Relaxed surfaces of InCo3N (Pm-3m)

Miller indices refer to the conventional cell with roughly a = 3.8 Å. A slab's termination, or an adsorbate's site, needn't be the most stable one. Unless it was free, the lattice is the bulk crystal's, which may come from another functional.

A (100) slab (6 Co, 2 In and 2 N atoms, net moment 7.8 μB), relaxed in r2SCAN with the first 5 atoms held:
10
Lattice="3.821 0 0 0 3.821 0 0 0 20.0715" pbc="T T F"
In 0 0 5.679
Co 1.911 1.911 6.019
Co 1.911 0 7.831
Co 0 1.911 7.831
N 1.911 1.911 7.831
In 0 0 9.74
Co 1.911 1.911 9.755
Co 1.911 0 11.592
Co 0 1.911 11.592
N 1.911 1.911 11.69

A (100) slab (6 Co, 2 In and 2 N atoms, net moment 7.9 μB), relaxed in r2SCAN with the first 5 atoms held:
10
Lattice="3.821 0 0 0 3.821 0 0 0 20.0715" pbc="T T F"
N 1.911 1.911 5.889
Co 1.911 0 5.985
Co 0 1.911 5.985
In 0 0 7.831
Co 1.911 1.911 7.831
N 1.911 1.911 9.726
Co 1.911 0 9.774
Co 0 1.911 9.774
Co 1.911 1.911 11.557
In 0 0 11.911

A (100) slab with H added as an adsorbate (12 Co, 1 H, 4 In and 4 N atoms, net moment 16.1 μB), relaxed in r2SCAN with the first 10 atoms held:
21
Lattice="3.821 3.821 0 -3.821 3.821 0 0 0 20.0715" pbc="T T F"
N -1.911 1.911 5.889
N 1.911 1.911 5.889
Co 0 1.911 5.985
Co -1.911 3.821 5.985
Co 1.911 3.821 5.985
Co 0 5.732 5.985
In 0 0 7.831
Co -1.911 1.911 7.831
Co 1.911 1.911 7.831
In 0 3.821 7.831
Co 0.019 1.914 9.745
Co -1.907 3.84 9.745
N 1.906 5.727 9.698
N 1.926 1.926 9.763
Co 1.918 3.825 9.801
Co 0.004 5.739 9.801
Co -1.766 2.055 11.557
Co 1.844 1.844 11.654
In 3.759 3.759 11.932
In 0.068 3.889 11.904
H 2.136 2.136 13.12
